Relaxed structures from a DFT study of these cases:
- the reaction O-H* + MoO2Cl2 → O-MoO2Cl* + HCl at a full inhibitor layer of butylphosphonic acid (bound by BuPO3H2 + OH* → PC4H10O3* + H2O; 5.4 per nm²), less one molecule per cell, on amorphous Al2O3 with 7.2 OH per nm²
- MoO2Cl2 adsorbed on a full inhibitor layer of butylphosphonic acid (bound by BuPO3H2 + OH* → PC4H10O3* + H2O; 5.4 per nm²), less one molecule per cell, on amorphous Al2O3 with 7.2 OH per nm²
- the reaction [C4H9O3P]H* + MoO2Cl2 → [C4H9O3P]MoO2Cl* + HCl at a full inhibitor layer of butylphosphonic acid (bound by BuPO3H2 + OH* → PC4H10O3* + H2O; 5.4 per nm²), less one molecule per cell, on amorphous Al2O3 with 7.2 OH per nm²
- the reaction O-H* + MoO2Cl2 → O-MoO2Cl* + HCl at a full inhibitor layer of butylphosphonic acid (bound by BuPO3H2 + OH* → PC4H10O3* + H2O; 5.4 per nm²) on amorphous Al2O3 with 7.2 OH per nm²
- the reaction [C4H9O3P]H* + MoO2Cl2 → [C4H9O3P]MoOCl2(OH)* at a full inhibitor layer of butylphosphonic acid (bound by BuPO3H2 + OH* → PC4H10O3* + H2O; 5.4 per nm²) on amorphous Al2O3 with 7.2 OH per nm²
- MoO2Cl2 adsorbed on a full inhibitor layer of butylphosphonic acid (bound by BuPO3H2 + OH* → PC4H10O3* + H2O; 5.4 per nm²) on amorphous Al2O3 with 7.2 OH per nm²

They can include metastable forms and reference structures, such as a clean host or a free molecule. Learned potentials proposed many of the starting structures, and made any amorphous part.

A slab (Al36C20Cl2H59MoO73P5), relaxed in r2SCAN+rVV10 with the first 52 atoms held:
196
Lattice="10.3634 0 0 -0.0736 10.699 0 0 0 32.5" pbc="T T F"
H 0.559 4.656 6
H 9.607 0.713 6.199
H 5.632 10.403 6.731
O 0.467 5.129 6.829
O 9.748 10.666 6.761
H 9.216 6.821 7.071
O 5.081 10.394 7.52
H 5.85 3.325 7.611
H 1.074 0.032 7.696
O 8.667 6.339 7.703
O 9.895 2.857 7.856
O 7.309 9.059 7.923
O 7.394 1.112 8.008
O 5.21 2.731 8.013
O 2.407 3.369 8.13
Al 9.449 4.684 8.081
Al 1.776 5.05 8.104
O 2.843 6.349 8.106
Al 8.641 10.293 8.097
O 1.708 0.529 8.281
Al 1.059 2.227 8.485
Al 5.694 1.061 8.626
O 7.882 4.029 8.639
O 9.609 8.793 8.656
Al 8.473 2.212 8.85
Al 5.698 9.097 8.78
Al 8.071 7.672 8.858
O 3.776 9.044 9.201
Al 3.864 3.176 9.336
O 0.419 4.942 9.326
O 9.387 0.712 9.424
Al 3.141 7.388 9.432
O 4.031 1.361 9.509
O 6.329 7.542 9.528
Al 2.936 10.63 9.5
O 5.972 10.427 9.972
Al 6.879 4.149 10.114
O 0.801 2.328 10.245
O 5.134 4.168 10.174
Al 10.305 8.272 10.16
O 1.593 7.613 10.329
O 9.011 7.104 10.36
O 7.605 2.534 10.503
O 2.728 4.054 10.619
Al 0.226 0.58 10.739
O 4.096 6.629 10.674
Al 0.954 4.024 10.781
O 1.936 10.629 10.955
O 7.274 5.504 11.122
Al 5.875 6.843 11.183
O 9.971 9.604 11.252
Al 4.009 4.947 11.604
Al 8.907 5.933 11.71
Al 5.865 10.246 11.699
O 10.016 4.497 11.925
Al 8.221 1.963 12.061
Al 1.976 7.245 12.082
O 6.222 8.521 12.198
O 9.863 1.345 12.266
O 4.416 0.205 12.378
O 7.158 0.566 12.561
O 2.428 5.579 12.558
O 5.262 5.901 12.637
O 0.277 7.434 12.648
Al 2.552 10.352 12.633
O 4.59 3.476 12.672
Al 10.077 9.136 12.904
O 2.786 8.539 13.027
Al 4.131 1.844 13.159
O 7.716 3.243 13.216
O 2.457 1.454 13.346
O 0.911 10.255 13.407
O 8.589 5.97 13.459
Al 0.708 1.281 13.805
Al 6.048 3.609 13.775
Al 6.967 8.579 13.845
O 8.692 8.673 13.835
Al 9.419 4.342 13.86
Al 6.842 0.827 14.307
Al 2.118 5.278 14.292
Al 5.01 6.188 14.313
O 5.494 1.949 14.354
O 10.283 2.759 14.383
Al 9.779 6.989 14.402
O 0.423 5.447 14.565
O 3.332 6.565 14.722
O 6.191 9.928 14.777
O 6.168 7.387 14.86
Al 2.608 8.224 14.924
O 0.82 8.129 15.043
O 2.765 3.875 15.141
O 5.728 4.771 15.065
O 3.412 9.907 15.239
O 8.104 1.176 15.378
H 2.719 10.534 15.542
O 0.856 0.546 15.639
O 8.551 4.103 15.57
Al 9.155 2.484 15.734
H 6.613 7.063 15.734
H 0.505 8.322 15.937
O 9.048 7.246 16.034
Al 5.025 9.962 16.113
H 8.891 4.609 16.401
H 8.586 10.554 16.374
P 3.082 3.424 16.583
H 5.711 1.518 16.741
O 2.911 1.87 16.653
O 2.706 7.924 16.774
H 3.801 1.447 16.898
Al 5.783 4.94 16.916
P 0.167 0.545 16.996
O 5.199 0.75 17.017
O 4.513 3.639 17
O 7.018 6.294 16.968
O 9.278 10.199 16.992
O 9.947 1.96 17.239
O 5.04 8.638 17.239
O 4.497 6.183 17.283
P 8.53 6.559 17.307
H 1.903 5.243 17.53
H 0.969 3.766 17.603
O 9.283 5.305 17.647
P 3.956 7.576 17.589
C 1.971 4.173 17.75
O 6.755 3.907 18.016
H 2.147 0.425 18.306
H 1.181 9.612 18.255
C 1.075 10.697 18.374
H 7.859 8.488 18.51
H 9.583 8.219 18.578
C 8.614 7.715 18.664
O 6.833 10.337 19.115
C 2.47 3.925 19.178
H 2.688 2.856 19.315
H 3.424 4.441 19.331
C 3.458 7.641 19.294
H 8.522 2.137 19.35
H 2.7 6.854 19.388
H 2.945 8.594 19.426
O 4.076 10.534 19.402
P 6.694 3.581 19.502
O 5.729 2.287 19.632
H 8.984 3.806 19.553
H 9.819 0.04 19.738
C 0.51 0.344 19.728
Mo 5.647 0.452 19.886
H 0.525 1.431 19.854
C 8.324 3.029 19.955
C 8.49 7.077 20.047
H 0.548 3.785 20.11
H 1.188 5.406 20.074
H 7.561 6.505 20.134
C 1.47 4.359 20.238
H 9.305 6.357 20.178
H 5.361 8.161 20.179
H 4.969 6.46 20.281
O 6.09 4.615 20.39
C 4.536 7.459 20.354
H 1.128 9.287 20.755
H 2.235 10.638 20.83
H 9.371 8.823 20.919
C 1.175 10.376 20.885
C 8.552 8.134 21.145
H 7.64 8.737 21.115
C 8.565 2.782 21.445
H 9.472 2.18 21.544
C 2.025 4.168 21.639
H 2.271 3.118 21.825
H 5.616 4.046 21.788
H 2.951 4.729 21.776
H 9.534 4.653 21.824
C 3.961 7.673 21.752
H 3.605 8.706 21.842
H 7.758 2.18 21.878
H 3.075 7.036 21.87
Cl 5.853 0.051 22.084
H 7.826 4.663 22.182
C 0.701 0.055 22.253
C 8.729 4.056 22.262
H 9.918 10.559 22.325
H 1.32 4.488 22.408
H 0.86 1.116 22.459
C 8.752 7.563 22.542
H 9.703 7.027 22.612
H 5.288 6.321 22.801
H 7.959 6.861 22.803
H 5.85 7.992 22.76
C 4.964 7.362 22.851
Cl 5.273 3.494 22.973
H 1.124 10.188 23.042
H 8.758 8.354 23.295
C 9.029 3.762 23.723
H 9.937 3.162 23.828
H 4.536 7.529 23.841
H 8.205 3.211 24.181
H 9.17 4.683 24.292

A slab (Al36C20ClH58MoO73P5), relaxed in r2SCAN+rVV10 with the first 52 atoms held:
194
Lattice="10.3634 0 0 -0.0736 10.699 0 0 0 32.5" pbc="T T F"
H 0.559 4.656 6
H 9.607 0.713 6.199
H 5.632 10.403 6.731
O 0.467 5.129 6.829
O 9.748 10.666 6.761
H 9.216 6.821 7.071
O 5.081 10.394 7.52
H 5.85 3.325 7.611
H 1.074 0.032 7.696
O 8.667 6.339 7.703
O 9.895 2.857 7.856
O 7.309 9.059 7.923
O 7.394 1.112 8.008
O 5.21 2.731 8.013
O 2.407 3.369 8.13
Al 9.449 4.684 8.081
Al 1.776 5.05 8.104
O 2.843 6.349 8.106
Al 8.641 10.293 8.097
O 1.708 0.529 8.281
Al 1.059 2.227 8.485
Al 5.694 1.061 8.626
O 7.882 4.029 8.639
O 9.609 8.793 8.656
Al 8.473 2.212 8.85
Al 5.698 9.097 8.78
Al 8.071 7.672 8.858
O 3.776 9.044 9.201
Al 3.864 3.176 9.336
O 0.419 4.942 9.326
O 9.387 0.712 9.424
Al 3.141 7.388 9.432
O 4.031 1.361 9.509
O 6.329 7.542 9.528
Al 2.936 10.63 9.5
O 5.972 10.427 9.972
Al 6.879 4.149 10.114
O 0.801 2.328 10.245
O 5.134 4.168 10.174
Al 10.305 8.272 10.16
O 1.593 7.613 10.329
O 9.011 7.104 10.36
O 7.605 2.534 10.503
O 2.728 4.054 10.619
Al 0.226 0.58 10.739
O 4.096 6.629 10.674
Al 0.954 4.024 10.781
O 1.936 10.629 10.955
O 7.274 5.504 11.122
Al 5.875 6.843 11.183
O 9.971 9.604 11.252
Al 4.009 4.947 11.604
Al 8.911 5.919 11.707
Al 5.843 10.253 11.692
O 10.027 4.486 11.931
Al 8.217 1.964 12.061
Al 1.988 7.253 12.084
O 6.205 8.528 12.186
O 9.865 1.37 12.261
O 4.405 0.221 12.391
O 7.144 0.562 12.533
O 2.452 5.588 12.577
O 5.266 5.906 12.634
O 0.289 7.437 12.643
Al 2.532 10.388 12.636
O 4.588 3.488 12.709
Al 10.082 9.143 12.907
O 2.779 8.569 13.032
Al 4.132 1.852 13.187
O 7.686 3.225 13.217
O 2.447 1.485 13.351
O 0.89 10.29 13.406
O 8.613 5.954 13.454
Al 0.681 1.316 13.835
Al 6.047 3.623 13.815
Al 6.969 8.599 13.816
O 8.691 8.663 13.822
Al 9.443 4.304 13.88
Al 6.863 0.829 14.274
Al 2.149 5.283 14.316
Al 5.013 6.217 14.3
O 5.504 1.945 14.393
Al 9.806 6.973 14.369
O 10.225 2.737 14.484
O 0.454 5.44 14.571
O 3.339 6.603 14.735
O 6.164 7.421 14.839
O 6.187 9.94 14.763
Al 2.598 8.26 14.912
O 0.81 8.163 15.005
O 5.72 4.816 15.092
O 8.241 1.047 15.224
O 2.819 3.903 15.22
O 3.433 9.929 15.282
O 8.509 4.15 15.502
O 1.067 0.536 15.649
H 2.711 10.552 15.557
H 6.629 7.102 15.708
Al 8.955 2.484 15.898
H 0.462 8.411 15.873
O 9.106 7.228 16.019
Al 5.055 9.939 16.112
H 8.742 10.543 16.164
H 8.856 4.649 16.309
O 3.119 1.833 16.645
P 3.206 3.405 16.62
O 2.631 7.947 16.784
O 9.389 10.171 16.846
P 0.275 0.519 16.943
H 4.005 1.484 16.925
O 7.02 6.403 16.937
H 6.152 1.291 16.971
O 4.637 3.642 17.037
Al 5.769 5.061 16.957
O 5.469 0.619 17.19
O 10.065 1.92 17.205
O 4.987 8.618 17.242
O 7.501 2.514 17.309
O 4.416 6.192 17.273
P 8.548 6.574 17.279
O 9.213 5.274 17.638
P 3.882 7.585 17.579
H 1.104 3.584 17.693
H 1.96 5.114 17.68
C 2.083 4.04 17.851
H 2.18 0.413 18.308
H 1.254 9.584 18.253
C 1.118 10.665 18.36
O 6.502 4.5 18.528
H 8.113 8.575 18.498
P 7.153 3.138 18.647
C 8.75 7.706 18.646
H 9.785 8.059 18.572
O 3.942 10.523 19.233
O 6.054 2.2 19.318
C 2.629 3.75 19.253
C 3.413 7.594 19.297
O 6.665 9.904 19.259
H 9.215 2.426 19.417
H 2.832 2.674 19.35
H 3.597 4.248 19.376
H 2.624 6.836 19.369
H 2.949 8.559 19.5
Mo 5.58 0.387 19.557
H 8.997 4.151 19.574
C 0.518 0.327 19.687
H 9.779 10.645 19.707
H 0.451 1.416 19.751
C 8.527 3.188 19.782
C 8.524 7.056 20.009
H 9.193 6.192 20.098
H 7.504 6.662 20.075
H 5.38 7.965 20.106
H 4.885 6.287 20.193
H 0.745 3.63 20.277
H 1.441 5.23 20.278
C 4.521 7.316 20.306
C 1.692 4.167 20.378
H 2.296 0.224 20.895
H 1.302 9.437 20.87
C 1.201 10.528 20.913
H 9.743 8.532 20.96
C 8.802 8.011 21.164
H 8.028 8.787 21.197
C 8.229 2.992 21.269
H 6.175 3.631 21.406
H 7.974 1.945 21.463
H 7.342 4.928 21.569
C 2.304 3.895 21.745
C 4.029 7.548 21.73
Cl 5.527 0.466 21.842
H 9.164 3.176 21.812
H 3.662 8.578 21.813
H 2.535 2.833 21.865
C 7.142 3.889 21.85
H 3.241 4.446 21.871
H 3.166 6.899 21.926
C 0.582 0.237 22.206
H 9.854 10.542 22.249
H 0.515 1.326 22.282
H 9.703 6.554 22.488
C 8.909 7.307 22.51
H 1.634 4.186 22.557
H 5.95 7.995 22.609
H 5.505 6.289 22.688
H 7.981 6.796 22.772
C 5.115 7.307 22.764
H 1.049 10.574 23.082
H 9.138 8.01 23.314
C 7.064 3.759 23.365
H 6.892 2.72 23.656
H 7.995 4.087 23.833
H 6.253 4.358 23.783
H 4.749 7.452 23.782
